Relaxed structures from a DFT study of these cases:
- N on C's site with added H near the interface of SiO2 on 4H-SiC(11-20)
- N on C's site near the interface of SiO2 on 4H-SiC(11-20)

They can include metastable forms and reference structures, such as a clean host or a free molecule. Learned potentials proposed many of the starting structures, and made any amorphous part.

A periodic cell (C79H5NO57Si106, charge +2), relaxed in r2SCAN:
248
Lattice="10.6618 0 0 0 10.0772 0 0.455 0.5969 26.1351" pbc="T T T"
C 8.106 2.124 0.516
Si 2.805 0.169 0.61
C 2.826 2.09 0.583
C 6.421 9.529 0.606
Si 8.122 0.223 0.7
Si 4.574 5.2 0.709
C 4.554 7.089 0.656
C 10.051 7.233 0.734
Si 6.345 7.635 0.651
C 1.087 9.525 0.748
Si 1.023 2.647 0.763
Si 6.333 2.735 0.757
C 0.936 4.542 0.774
C 6.339 4.607 0.808
Si 9.924 5.364 0.772
Si 1.176 7.681 0.878
Si 5.45 0.163 2.147
Si 9.023 2.742 2.122
Si 0.127 0.185 2.211
Si 3.701 2.681 2.174
C 3.687 4.565 2.237
C 7.271 7.12 2.217
Si 3.72 7.725 2.239
Si 9.047 7.784 2.22
C 3.676 9.629 2.191
C 9.016 9.67 2.223
C 0.122 2.068 2.261
C 5.465 2.05 2.254
C 9.029 4.632 2.263
Si 1.914 5.176 2.277
Si 7.251 5.236 2.295
C 1.984 7.046 2.368
Si 2.802 0.18 3.734
Si 8.129 0.208 3.744
C 2.797 2.072 3.739
C 8.137 2.101 3.718
C 6.359 9.628 3.721
Si 1.015 2.693 3.783
Si 6.355 2.695 3.77
C 1.019 4.574 3.817
C 6.351 4.584 3.81
Si 4.58 5.212 3.771
Si 9.912 5.226 3.793
C 4.613 7.112 3.775
C 9.916 7.127 3.781
Si 1.037 7.733 3.811
Si 6.381 7.745 3.752
C 1.03 9.622 3.76
Si 0.135 0.182 5.293
Si 5.467 0.18 5.269
C 0.131 2.072 5.326
C 5.466 2.072 5.315
Si 3.688 2.696 5.279
Si 9.02 2.706 5.278
C 3.69 4.586 5.322
C 9.021 4.593 5.331
Si 1.915 5.216 5.327
Si 7.245 5.221 5.322
C 1.924 7.112 5.348
C 7.255 7.117 5.31
Si 3.7 7.737 5.296
Si 9.025 7.747 5.303
C 3.692 9.625 5.29
C 9.016 9.638 5.298
Si 2.8 0.181 6.818
Si 8.131 0.186 6.826
C 2.798 2.076 6.837
C 8.129 2.079 6.839
Si 6.353 2.699 6.84
Si 4.583 5.219 6.845
C 4.588 7.113 6.849
Si 6.363 7.742 6.83
C 1.023 9.629 6.85
C 6.354 9.629 6.831
Si 1.02 2.7 6.851
C 1.025 4.587 6.876
C 6.355 4.588 6.869
Si 9.912 5.223 6.85
C 9.915 7.119 6.856
Si 1.029 7.742 6.854
C 5.461 2.076 8.399
C 10.789 2.079 8.409
Si 3.686 2.701 8.36
Si 9.014 2.702 8.373
C 3.691 4.589 8.408
C 9.023 4.591 8.399
Si 1.913 5.22 8.397
Si 7.251 5.221 8.383
C 1.92 7.115 8.403
C 7.253 7.115 8.386
Si 3.692 7.738 8.358
Si 9.029 7.744 8.376
C 3.688 9.625 8.378
C 9.016 9.631 8.383
Si 5.465 10.259 8.36
Si 10.791 10.262 8.375
C 2.78 2.075 9.9
C 8.123 2.078 9.932
Si 1.003 2.705 9.943
Si 6.351 2.697 9.924
C 6.359 4.588 9.943
Si 4.594 5.21 9.923
Si 9.911 5.221 9.92
C 4.595 7.109 9.927
C 9.923 7.115 9.932
Si 1.031 7.743 9.917
Si 6.374 7.746 9.9
C 1.015 9.633 9.933
C 6.351 9.63 9.92
Si 2.782 10.266 9.886
Si 8.132 10.26 9.909
C 1.029 4.592 9.958
Si 3.666 7.818 11.345
Si 3.653 2.625 11.428
C 3.677 9.653 11.448
Si 5.459 10.269 11.44
C 5.448 2.074 11.49
C 10.776 2.088 11.521
Si 9.008 2.704 11.457
C 3.687 4.559 11.493
C 9.025 4.593 11.471
Si 1.909 5.216 11.49
Si 7.251 5.212 11.457
C 1.954 7.116 11.475
C 7.263 7.116 11.459
Si 9.061 7.746 11.462
C 9.011 9.631 11.461
Si 10.786 10.266 11.468
H 4.87 6.364 12.576
N 4.688 7.333 12.849
C 2.734 2.029 12.944
C 8.108 2.062 13.009
C 6.357 4.565 13.041
Si 9.938 5.236 12.985
C 9.958 7.119 13.014
Si 1.071 7.748 13.012
Si 6.484 7.847 12.957
C 0.997 9.62 13.014
C 6.331 9.68 12.996
Si 2.749 10.233 12.988
Si 8.123 10.251 12.997
Si 6.356 2.629 13.052
Si 1.006 2.723 13.073
C 1.074 4.62 13.062
Si 4.541 4.603 13.092
Si 3.846 7.702 14.42
Si 3.54 2.481 14.519
Si 8.984 2.741 14.471
C 9.024 4.62 14.493
Si 7.28 5.297 14.525
C 2.105 7.176 14.509
C 7.254 7.161 14.492
Si 9.032 7.708 14.542
C 3.736 9.521 14.463
C 8.996 9.563 14.488
Si 10.71 10.219 14.528
C 5.361 2.02 14.601
C 10.725 2.04 14.608
Si 1.961 5.306 14.609
Si 5.469 10.21 14.6
C 3.688 4.415 14.683
H 8.508 9.944 15.395
O 4.794 7.194 15.645
H 2.852 1.953 15.708
O 0.941 5.067 15.837
O 3.118 9.398 15.813
O 5.485 2.657 15.91
O 6.424 4.992 15.875
Si 9.994 5.317 15.949
O 9.687 6.93 15.868
O 6.186 9.435 15.85
O 0.607 9.453 15.854
O 8.449 2.339 15.977
O 0.336 2.439 16.011
Si 6.31 7.794 15.994
Si 1.8 8.37 15.987
Si 5.003 4.241 16.075
Si 9.676 2.795 16.981
O 9.583 4.421 17.237
O 1.658 7.551 17.344
O 6.935 7.434 17.431
O 4.345 4.605 17.468
O 9.673 2.045 18.362
Si 7.16 8.081 18.94
Si 4.545 4.27 19.049
Si 1.723 7.764 18.963
O 8.601 8.83 18.959
O 5.848 9.012 19.116
O 3.296 8.043 19.184
O 3.943 2.822 19.311
O 0.61 8.885 19.32
O 6.121 4.283 19.358
O 3.749 10.433 19.608
O 1.403 6.447 19.848
Si 9.308 2.081 19.945
O 3.767 5.349 19.926
Si 4.406 9.006 19.852
Si 9.823 9.168 20.002
O 7.756 2.421 20.166
O 7.186 7.043 20.16
Si 3.287 1.716 20.267
O 1.691 1.93 20.266
O 9.674 0.619 20.466
Si 6.872 3.667 20.666
O 10.167 3.176 20.751
Si 2.465 5.685 20.827
Si 0.992 2.939 21.323
O 7.736 4.835 21.346
O 1.767 4.356 21.39
O 9.72 8.353 21.379
O 4.594 8.614 21.4
Si 7.17 6.319 21.616
O 5.776 3.228 21.741
O 3.704 1.751 21.821
O 3.004 6.601 22.051
O 5.648 6.329 22.178
Si 4.407 7.349 22.396
Si 4.992 2.186 22.677
O 1.013 2.274 22.806
O 8.105 6.983 22.751
Si 8.99 8.334 22.82
O 5.906 0.909 22.978
O 8.003 9.571 23.119
Si 7.201 0.654 23.913
O 8.079 2.025 23.919
O 4.422 7.898 23.909
O 4.539 2.892 24.045
O 10.045 3.774 24.043
O 10.141 8.273 23.962
Si 0.858 3.127 24.169
O 2.224 4.018 24.34
O 7.591 4.563 24.43
Si 8.645 3.305 24.732
Si 3.641 3.671 25.117
Si 3.967 8.36 25.375
Si 10.308 8.985 25.395
O 6.48 10.47 25.373
O 4.319 5.101 25.528
Si 7.771 5.801 25.493
O 7.453 7.426 25.462
O 0.975 9.96 25.522
O 3.878 9.999 25.478
O 9.155 10.119 25.518
O 0.756 2.455 25.645
H 6.013 2.883 25.737
O 9.38 5.656 25.674
O 2.48 7.748 25.702
H 1.919 5.535 26.038

A periodic cell (C79H5NO57Si106, charge +2), relaxed in r2SCAN:
248
Lattice="10.6618 0 0 0 10.0772 0 0.455 0.5969 26.1351" pbc="T T T"
C 8.102 2.121 0.516
Si 2.802 0.166 0.614
C 2.823 2.087 0.583
C 6.417 9.526 0.606
Si 8.117 0.22 0.702
Si 4.569 5.196 0.709
C 4.549 7.086 0.657
C 10.048 7.229 0.739
Si 6.34 7.631 0.652
Si 1.019 2.643 0.761
Si 6.328 2.731 0.758
C 0.931 4.539 0.774
C 6.334 4.603 0.809
Si 9.919 5.361 0.773
C 1.085 9.522 0.754
Si 1.173 7.678 0.881
Si 5.445 0.159 2.149
Si 9.018 2.738 2.123
Si 0.122 0.181 2.215
Si 3.696 2.677 2.175
C 3.682 4.561 2.237
C 7.266 7.116 2.219
Si 3.715 7.721 2.243
Si 9.042 7.78 2.223
C 3.672 9.624 2.195
C 9.01 9.666 2.225
C 5.46 2.046 2.254
C 0.117 2.064 2.259
C 9.024 4.628 2.263
Si 1.909 5.171 2.278
Si 7.246 5.231 2.296
C 1.979 7.041 2.371
Si 2.797 0.175 3.738
Si 8.123 0.204 3.746
C 2.791 2.067 3.741
C 8.131 2.096 3.718
C 6.353 9.624 3.723
Si 1.009 2.688 3.784
Si 6.348 2.69 3.771
C 1.013 4.57 3.817
C 6.345 4.58 3.81
Si 4.574 5.207 3.772
Si 9.906 5.221 3.794
C 4.606 7.107 3.78
C 9.91 7.123 3.783
Si 1.03 7.728 3.813
Si 6.374 7.74 3.754
C 1.024 9.617 3.763
Si 0.128 0.176 5.295
Si 5.459 0.175 5.272
C 0.124 2.067 5.326
C 5.459 2.067 5.315
Si 3.682 2.69 5.282
Si 9.013 2.701 5.279
C 3.683 4.581 5.321
C 9.014 4.588 5.33
Si 1.909 5.21 5.328
Si 7.238 5.215 5.323
C 7.246 7.112 5.313
Si 3.693 7.732 5.303
Si 9.017 7.742 5.304
C 3.684 9.62 5.296
C 9.008 9.633 5.299
C 1.916 7.106 5.351
Si 2.792 0.175 6.826
Si 8.121 0.181 6.827
C 2.791 2.069 6.84
C 8.122 2.074 6.838
Si 6.345 2.693 6.843
Si 4.574 5.211 6.846
Si 9.904 5.216 6.85
Si 6.352 7.736 6.833
C 6.345 9.623 6.834
Si 1.013 2.694 6.851
C 1.017 4.582 6.875
C 6.347 4.582 6.868
C 4.577 7.107 6.859
C 9.906 7.113 6.857
Si 1.019 7.736 6.855
C 1.015 9.623 6.852
C 5.453 2.069 8.398
C 10.783 2.074 8.411
Si 3.677 2.69 8.369
Si 9.006 2.697 8.373
C 3.683 4.58 8.402
C 9.014 4.585 8.396
Si 1.908 5.21 8.395
Si 7.239 5.212 8.385
C 1.91 7.108 8.407
C 7.239 7.109 8.39
Si 3.682 7.734 8.373
Si 9.014 7.739 8.373
C 3.678 9.619 8.388
C 9.007 9.626 8.384
Si 5.454 10.255 8.364
Si 10.782 10.259 8.374
C 2.785 2.067 9.923
C 8.112 2.071 9.929
Si 1.006 2.695 9.943
Si 6.337 2.689 9.929
C 6.351 4.579 9.94
Si 4.58 5.201 9.922
Si 9.904 5.209 9.916
C 4.58 7.097 9.94
C 9.906 7.109 9.932
Si 1.014 7.745 9.904
Si 6.352 7.741 9.902
C 1.005 9.63 9.938
C 6.335 9.624 9.925
Si 2.784 10.25 9.91
Si 8.113 10.258 9.905
C 1.022 4.585 9.954
Si 3.663 2.682 11.448
Si 3.687 7.735 11.415
Si 9.004 7.747 11.434
C 5.437 2.073 11.496
C 10.763 2.09 11.519
Si 8.988 2.694 11.46
C 3.692 4.592 11.489
C 9.022 4.582 11.463
Si 1.911 5.2 11.481
Si 7.245 5.201 11.457
C 1.918 7.112 11.489
C 7.233 7.102 11.455
C 3.679 9.595 11.482
C 8.991 9.628 11.46
Si 5.445 10.26 11.453
Si 10.761 10.281 11.453
C 2.731 2.03 12.94
Si 0.886 7.812 12.873
C 8.072 2.055 13.007
Si 6.322 2.691 13.047
C 6.368 4.594 13.032
Si 4.595 5.125 13.028
Si 9.93 5.213 12.975
N 4.641 7.043 12.973
C 9.889 7.104 13.001
Si 6.413 7.752 12.97
C 0.979 9.634 13.016
C 6.292 9.618 12.999
Si 2.763 10.231 12.997
Si 8.081 10.235 12.993
Si 1.004 2.717 13.069
C 1.072 4.621 13.061
H 2.44 7.416 13.532
Si 3.572 2.586 14.462
Si 8.962 2.735 14.462
C 9.034 4.617 14.491
Si 7.289 5.293 14.519
C 7.248 7.159 14.514
Si 3.966 7.682 14.523
Si 9.005 7.712 14.548
C 3.746 9.5 14.484
C 8.98 9.564 14.484
Si 10.679 10.242 14.524
C 5.358 2.037 14.583
C 10.71 2.05 14.598
C 3.739 4.502 14.61
Si 1.991 5.256 14.608
C 2.148 7.163 14.569
Si 5.473 10.228 14.6
H 8.492 9.946 15.39
H 2.867 2.107 15.666
O 0.966 5.092 15.842
O 9.709 6.935 15.846
O 4.834 7.226 15.8
O 3.124 9.45 15.832
O 5.468 2.676 15.898
O 6.446 4.989 15.875
Si 10.01 5.318 15.938
O 0.596 9.495 15.854
O 6.21 9.464 15.854
O 8.441 2.344 15.976
O 0.327 2.452 15.998
Si 5.003 4.267 16.044
Si 6.369 7.83 16.036
Si 1.808 8.457 16.003
Si 9.669 2.805 16.974
O 9.594 4.431 17.229
O 1.669 7.579 17.318
O 7.031 7.472 17.449
O 4.357 4.616 17.452
O 9.668 2.054 18.357
Si 1.75 7.768 18.95
Si 4.568 4.27 19.027
Si 7.203 8.113 18.965
O 8.633 8.876 18.991
O 5.872 9.021 19.115
O 3.325 8.046 19.156
O 3.959 2.824 19.295
O 6.144 4.27 19.345
O 0.643 8.889 19.323
O 3.757 10.434 19.593
O 1.436 6.441 19.817
Si 4.425 9.013 19.841
Si 9.33 2.098 19.946
O 3.803 5.351 19.916
Si 9.867 9.195 20.022
O 7.777 2.416 20.188
O 7.22 7.063 20.172
Si 3.302 1.722 20.253
O 1.706 1.94 20.255
O 9.736 0.649 20.479
O 10.191 3.207 20.73
Si 6.883 3.666 20.665
Si 2.495 5.686 20.807
Si 1.011 2.952 21.311
O 7.743 4.84 21.342
O 1.797 4.362 21.378
O 9.755 8.374 21.394
O 4.603 8.622 21.39
Si 7.189 6.325 21.62
O 5.783 3.234 21.739
O 3.717 1.75 21.807
O 3.02 6.609 22.031
O 5.667 6.347 22.18
Si 4.419 7.36 22.391
Si 4.998 2.188 22.672
O 1.018 2.288 22.794
O 8.133 6.982 22.751
Si 9.007 8.338 22.825
O 5.913 0.911 22.974
O 8.009 9.569 23.118
Si 7.205 0.652 23.913
O 8.082 2.022 23.921
O 4.417 7.905 23.905
O 4.536 2.889 24.039
O 10.043 3.774 24.041
O 10.151 8.273 23.971
Si 0.858 3.13 24.164
O 2.224 4.019 24.339
O 7.589 4.561 24.43
Si 8.645 3.304 24.734
Si 3.64 3.668 25.116
Si 3.963 8.359 25.375
Si 10.308 8.984 25.404
O 6.48 10.466 25.371
O 4.318 5.097 25.527
Si 7.767 5.797 25.495
O 7.448 7.422 25.462
O 0.973 9.96 25.529
O 3.875 9.998 25.481
O 9.151 10.116 25.521
O 0.755 2.454 25.638
H 6.01 2.879 25.736
O 9.376 5.654 25.675
O 2.477 7.747 25.704
H 1.914 5.532 26.039

A periodic cell (C79H5NO57Si106, charge +2), relaxed in r2SCAN:
248
Lattice="10.6618 0 0 0 10.0772 0 0.455 0.5969 26.1351" pbc="T T T"
C 8.105 2.119 0.517
Si 2.805 0.164 0.611
C 2.827 2.085 0.582
C 6.42 9.525 0.606
Si 8.121 0.219 0.7
Si 4.573 5.195 0.709
C 4.553 7.084 0.658
C 10.051 7.228 0.736
Si 6.344 7.63 0.651
Si 1.023 2.641 0.76
Si 6.333 2.73 0.757
C 0.935 4.537 0.774
C 6.338 4.602 0.808
Si 9.923 5.36 0.772
C 1.088 9.52 0.75
Si 1.176 7.676 0.879
Si 5.449 0.157 2.148
Si 9.023 2.736 2.121
Si 0.126 0.179 2.212
Si 3.701 2.675 2.172
C 3.686 4.559 2.238
C 7.27 7.115 2.219
Si 3.72 7.719 2.241
Si 9.047 7.779 2.221
C 3.676 9.623 2.193
C 9.015 9.665 2.224
C 5.464 2.045 2.254
C 0.122 2.063 2.259
C 9.029 4.627 2.263
Si 1.913 5.17 2.277
Si 7.251 5.23 2.294
C 1.983 7.04 2.37
Si 2.802 0.173 3.735
Si 8.129 0.202 3.745
C 2.796 2.065 3.738
C 8.137 2.095 3.718
C 6.359 9.622 3.723
Si 1.015 2.687 3.782
Si 6.355 2.688 3.769
C 1.018 4.568 3.816
C 6.351 4.578 3.811
Si 4.58 5.205 3.77
Si 9.912 5.22 3.793
C 4.612 7.105 3.779
C 9.915 7.122 3.783
Si 1.036 7.727 3.812
Si 6.38 7.738 3.753
C 1.029 9.616 3.762
Si 0.134 0.175 5.294
Si 5.467 0.172 5.27
C 0.131 2.066 5.326
C 5.467 2.064 5.314
Si 3.689 2.688 5.276
Si 9.02 2.7 5.277
C 3.688 4.578 5.321
C 9.02 4.587 5.331
Si 1.914 5.21 5.326
Si 7.245 5.214 5.322
C 7.253 7.11 5.313
Si 3.699 7.729 5.301
Si 9.024 7.741 5.305
C 3.692 9.617 5.293
C 9.015 9.631 5.3
C 1.922 7.105 5.351
Si 2.799 0.169 6.82
Si 8.13 0.179 6.828
C 2.798 2.064 6.834
C 8.131 2.073 6.839
Si 1.02 2.694 6.85
Si 6.356 2.69 6.838
Si 4.583 5.208 6.842
Si 9.91 5.217 6.85
Si 6.361 7.732 6.834
C 6.354 9.62 6.834
C 1.024 4.582 6.875
C 6.354 4.579 6.869
C 4.585 7.101 6.857
C 9.913 7.113 6.859
Si 1.026 7.735 6.857
C 1.022 9.624 6.853
Si 3.692 2.684 8.348
C 5.463 2.064 8.397
C 10.794 2.079 8.412
Si 9.016 2.698 8.374
C 3.685 4.571 8.403
C 9.021 4.586 8.398
Si 1.909 5.216 8.393
Si 7.247 5.213 8.384
C 1.916 7.111 8.411
C 7.248 7.107 8.39
Si 3.69 7.722 8.373
Si 9.025 7.739 8.38
C 3.69 9.608 8.382
C 9.016 9.627 8.385
Si 5.467 10.246 8.364
Si 10.789 10.262 8.376
C 2.783 2.048 9.888
C 8.127 2.072 9.93
Si 6.362 2.689 9.916
C 6.357 4.575 9.948
Si 4.595 5.188 9.901
Si 9.906 5.22 9.919
C 4.59 7.084 9.945
C 9.915 7.115 9.937
Si 6.372 7.731 9.911
Si 1.019 7.754 9.92
C 1.006 9.636 9.937
C 6.351 9.617 9.921
Si 2.781 10.215 9.892
Si 8.132 10.254 9.913
Si 1 2.703 9.953
C 1.032 4.595 9.955
Si 3.702 2.397 11.399
Si 3.69 7.737 11.419
C 5.48 2.061 11.492
C 10.773 2.094 11.522
Si 8.999 2.704 11.466
C 9.032 4.593 11.467
C 3.681 4.719 11.533
Si 7.261 5.217 11.465
Si 1.858 5.3 11.475
C 7.258 7.114 11.463
C 1.925 7.16 11.482
Si 9.049 7.751 11.471
C 3.69 9.611 11.479
C 9.004 9.636 11.469
Si 5.477 10.23 11.456
Si 10.778 10.272 11.478
H 3.232 3.873 12.098
C 2.742 2.038 12.927
N 4.655 7.085 12.943
C 8.08 2.069 13.01
C 6.376 4.613 13.034
Si 9.94 5.245 12.987
C 9.95 7.13 13.019
Si 1.056 7.774 13.031
Si 6.426 7.768 12.978
C 0.991 9.642 13.024
C 6.305 9.632 13.008
Si 2.751 10.226 13.018
Si 8.097 10.245 13.006
Si 1.002 2.739 13.068
Si 6.335 2.711 13.066
C 1.083 4.642 13.052
Si 4.635 5.223 13.078
Si 3.846 7.713 14.44
Si 3.584 2.618 14.457
Si 8.977 2.747 14.466
C 9.041 4.626 14.496
Si 7.304 5.311 14.529
C 2.087 7.217 14.524
C 7.257 7.171 14.514
C 3.733 9.539 14.487
C 8.99 9.577 14.493
Si 10.7 10.241 14.537
C 5.36 2.055 14.585
C 10.727 2.058 14.603
C 3.74 4.541 14.6
Si 1.984 5.344 14.612
Si 9.027 7.72 14.551
Si 5.46 10.238 14.607
H 8.501 9.954 15.4
H 2.841 2.136 15.634
O 4.786 7.239 15.692
O 0.961 5.074 15.834
O 3.104 9.431 15.825
O 5.447 2.7 15.901
O 6.445 5.004 15.876
Si 10.014 5.325 15.948
O 9.699 6.938 15.866
O 0.594 9.485 15.869
O 6.192 9.469 15.854
O 8.45 2.349 15.976
O 0.336 2.454 16.003
Si 4.995 4.298 16.044
Si 6.311 7.826 16.008
Si 1.786 8.401 15.997
Si 9.679 2.808 16.978
O 9.596 4.432 17.236
O 4.341 4.64 17.45
O 6.948 7.467 17.439
O 1.651 7.577 17.352
O 9.682 2.054 18.358
Si 7.165 8.11 18.947
Si 4.541 4.282 19.024
Si 1.726 7.78 18.971
O 8.607 8.859 18.969
O 5.85 9.036 19.126
O 3.303 8.045 19.192
O 3.953 2.825 19.28
O 6.116 4.298 19.347
O 0.619 8.906 19.336
O 3.732 10.438 19.607
O 1.4 6.461 19.849
Si 9.311 2.097 19.939
O 3.757 5.343 19.92
Si 4.405 9.019 19.856
Si 9.83 9.191 20.011
O 7.757 2.436 20.148
Si 3.288 1.735 20.249
O 7.192 7.066 20.163
O 1.693 1.961 20.252
O 9.682 0.642 20.476
Si 6.87 3.68 20.65
O 10.165 3.196 20.747
Si 2.463 5.695 20.823
Si 0.99 2.957 21.318
O 7.737 4.847 21.331
O 1.759 4.374 21.401
O 9.722 8.37 21.385
O 4.594 8.629 21.406
Si 7.173 6.329 21.61
O 5.786 3.235 21.735
O 3.707 1.774 21.804
O 3.008 6.61 22.045
O 5.651 6.339 22.172
Si 4.41 7.357 22.393
Si 4.994 2.197 22.666
O 1.012 2.28 22.797
O 8.11 6.983 22.751
Si 8.989 8.336 22.822
O 5.901 0.914 22.975
O 7.996 9.568 23.125
Si 7.193 0.655 23.911
O 8.076 2.021 23.921
O 4.425 7.895 23.911
O 4.541 2.896 24.038
O 10.044 3.771 24.044
O 10.14 8.271 23.965
Si 0.858 3.125 24.165
O 2.223 4.016 24.341
O 7.59 4.559 24.43
Si 8.644 3.301 24.731
Si 3.641 3.668 25.114
Si 3.967 8.355 25.375
Si 10.309 8.981 25.397
O 6.478 10.468 25.374
O 4.318 5.098 25.529
Si 7.77 5.797 25.492
O 7.452 7.422 25.463
O 0.977 9.954 25.524
O 3.877 9.994 25.48
O 9.157 10.116 25.521
O 0.757 2.45 25.641
H 6.012 2.879 25.736
O 9.379 5.652 25.675
O 2.481 7.743 25.705
H 1.918 5.53 26.038

A periodic cell (C79H5NO57Si106, charge +2), relaxed in r2SCAN:
248
Lattice="10.6618 0 0 0 10.0772 0 0.455 0.5969 26.1351" pbc="T T T"
C 8.102 2.127 0.514
Si 2.801 0.174 0.606
C 2.822 2.093 0.58
Si 6.34 7.638 0.649
C 6.417 9.532 0.604
Si 8.117 0.227 0.697
Si 4.57 5.203 0.704
C 4.55 7.092 0.654
C 10.048 7.236 0.734
C 1.084 9.53 0.747
Si 1.019 2.65 0.757
Si 6.329 2.738 0.753
C 0.931 4.546 0.77
C 6.335 4.61 0.805
Si 9.919 5.368 0.768
Si 1.172 7.685 0.874
Si 5.445 0.166 2.143
Si 9.019 2.745 2.118
Si 0.121 0.189 2.206
Si 3.697 2.685 2.17
C 3.683 4.568 2.233
C 7.266 7.122 2.216
Si 3.715 7.729 2.234
Si 9.042 7.787 2.217
C 3.672 9.632 2.187
C 9.011 9.673 2.221
C 0.117 2.072 2.256
C 5.46 2.054 2.251
C 9.025 4.635 2.259
Si 1.91 5.179 2.272
Si 7.247 5.238 2.291
C 1.98 7.049 2.364
Si 2.796 0.185 3.727
Si 8.123 0.211 3.74
C 2.792 2.076 3.736
C 8.132 2.103 3.715
Si 6.375 7.748 3.748
C 6.353 9.631 3.718
Si 1.01 2.697 3.778
Si 6.35 2.697 3.767
C 1.014 4.577 3.812
C 6.346 4.587 3.808
Si 4.576 5.214 3.766
Si 9.907 5.228 3.789
C 4.608 7.114 3.77
C 9.91 7.13 3.778
Si 1.029 7.736 3.803
C 1.024 9.625 3.755
Si 0.127 0.186 5.286
Si 5.461 0.183 5.265
C 0.126 2.075 5.322
C 5.462 2.075 5.313
Si 3.684 2.7 5.275
Si 9.014 2.708 5.275
C 3.685 4.59 5.317
C 9.016 4.595 5.328
Si 1.91 5.218 5.322
Si 7.24 5.222 5.321
C 1.916 7.114 5.34
C 7.247 7.119 5.309
Si 3.691 7.742 5.281
Si 9.017 7.75 5.298
C 3.685 9.629 5.284
C 9.008 9.64 5.294
Si 2.79 0.191 6.805
Si 8.123 0.189 6.823
C 2.794 2.082 6.834
C 8.125 2.081 6.837
Si 1.014 2.703 6.847
Si 6.35 2.7 6.841
Si 4.579 5.215 6.841
Si 9.904 5.222 6.849
C 4.584 7.112 6.834
Si 1.012 7.746 6.838
Si 6.359 7.745 6.83
C 1.014 9.633 6.842
C 6.346 9.63 6.829
C 1.02 4.591 6.87
C 6.351 4.59 6.869
C 9.902 7.12 6.853
Si 3.67 7.752 8.307
Si 10.777 0.193 8.364
C 5.459 2.077 8.4
C 10.788 2.082 8.407
Si 3.686 2.708 8.361
Si 9.009 2.701 8.375
C 3.69 4.596 8.402
C 9.019 4.589 8.397
Si 1.909 5.215 8.392
Si 7.244 5.216 8.39
C 1.905 7.118 8.391
C 7.233 7.113 8.392
Si 9.006 7.743 8.37
C 3.677 9.636 8.368
C 9.006 9.63 8.379
Si 5.464 10.263 8.361
Si 2.761 0.239 9.859
C 2.792 2.106 9.914
C 8.123 2.073 9.933
Si 1.003 2.707 9.948
Si 6.348 2.689 9.938
C 6.358 4.587 9.949
Si 4.583 5.197 9.935
Si 9.91 5.207 9.923
C 4.584 7.112 9.919
C 9.888 7.105 9.924
Si 0.964 7.75 9.877
Si 6.377 7.75 9.921
C 1.003 9.64 9.921
C 6.346 9.625 9.921
Si 8.129 10.257 9.914
C 1.034 4.592 9.952
Si 3.42 7.936 11.022
C 1.89 7.111 11.446
C 3.664 9.66 11.438
C 5.456 2.059 11.503
C 10.782 2.082 11.521
Si 3.682 2.683 11.461
Si 9.009 2.685 11.471
C 3.726 4.6 11.517
C 9.043 4.577 11.472
Si 1.936 5.201 11.483
Si 7.266 5.186 11.479
C 7.255 7.091 11.475
Si 9.05 7.734 11.474
C 9.008 9.617 11.461
Si 5.467 10.248 11.453
Si 10.78 10.264 11.474
H 4.536 7.022 12.18
C 2.75 2.033 12.94
C 8.104 2.025 13.014
Si 9.96 5.221 12.989
C 9.964 7.107 13.017
Si 1.069 7.748 13.024
Si 6.509 7.728 13.037
C 1.004 9.616 13.012
C 6.305 9.59 13.003
Si 2.753 10.24 12.998
Si 8.108 10.212 13.005
Si 1.025 2.718 13.076
Si 6.359 2.651 13.065
C 6.419 4.535 13.054
C 1.097 4.619 13.056
Si 4.648 5.017 13.105
N 4.831 6.889 13.151
C 3.756 9.492 14.443
Si 3.582 2.552 14.485
Si 8.995 2.713 14.469
C 9.071 4.594 14.503
Si 7.33 5.262 14.547
C 2.107 7.166 14.509
Si 3.864 7.666 14.479
C 9.007 9.543 14.493
Si 10.714 10.215 14.529
C 5.375 2.01 14.594
C 10.74 2.028 14.608
C 3.747 4.458 14.643
Si 2.008 5.288 14.612
C 7.316 7.131 14.561
Si 9.071 7.688 14.574
Si 5.476 10.199 14.607
H 8.519 9.927 15.398
H 2.877 2.028 15.669
O 4.806 7.216 15.738
O 0.996 5.023 15.845
O 3.119 9.375 15.786
O 5.488 2.648 15.911
O 6.457 4.968 15.888
O 9.77 6.905 15.873
O 0.61 9.45 15.856
O 6.21 9.432 15.855
O 8.46 2.322 15.978
O 0.346 2.411 16.015
Si 10.052 5.285 15.954
Si 6.337 7.793 16.033
Si 1.794 8.358 15.98
Si 5.017 4.239 16.062
Si 9.688 2.774 16.982
O 9.62 4.399 17.242
O 1.672 7.554 17.347
O 4.367 4.6 17.464
O 6.976 7.439 17.463
O 9.669 2.023 18.365
Si 4.564 4.267 19.041
Si 1.743 7.765 18.965
Si 7.184 8.093 18.965
O 8.623 8.846 18.982
O 5.868 9.021 19.133
O 3.318 8.039 19.188
O 3.963 2.819 19.311
O 0.634 8.888 19.334
O 6.139 4.28 19.364
O 3.755 10.429 19.614
O 1.421 6.446 19.846
O 3.786 5.344 19.924
Si 4.421 9.007 19.857
Si 9.319 2.078 19.95
Si 9.85 9.177 20.018
O 7.768 2.413 20.185
O 7.207 7.054 20.183
Si 3.298 1.719 20.263
O 1.702 1.935 20.259
O 9.704 0.627 20.489
O 10.179 3.187 20.738
Si 6.883 3.665 20.673
Si 2.483 5.682 20.821
Si 1.002 2.944 21.314
O 1.782 4.356 21.39
O 7.747 4.832 21.357
O 9.737 8.354 21.39
O 4.608 8.614 21.406
Si 7.184 6.316 21.63
O 5.785 3.23 21.748
O 3.707 1.756 21.821
O 3.018 6.597 22.049
O 5.663 6.329 22.193
Si 4.418 7.347 22.397
Si 4.994 2.188 22.676
O 1.013 2.28 22.799
O 8.121 6.976 22.767
Si 8.998 8.332 22.824
O 5.905 0.907 22.978
O 8.005 9.567 23.122
Si 7.201 0.652 23.909
O 8.079 2.023 23.919
O 4.424 7.899 23.911
O 4.538 2.891 24.045
O 10.042 3.778 24.04
O 10.147 8.274 23.968
Si 0.856 3.13 24.162
O 2.221 4.021 24.338
O 7.586 4.563 24.429
Si 8.643 3.306 24.727
Si 3.638 3.674 25.112
Si 3.964 8.364 25.371
Si 10.307 8.989 25.396
O 6.478 10.471 25.371
O 4.315 5.104 25.525
Si 7.768 5.804 25.488
O 7.449 7.429 25.461
O 0.973 9.964 25.522
O 3.874 10.003 25.475
O 9.153 10.123 25.519
O 0.753 2.458 25.639
H 6.009 2.884 25.734
O 9.376 5.661 25.671
O 2.477 7.752 25.7
H 1.914 5.538 26.033
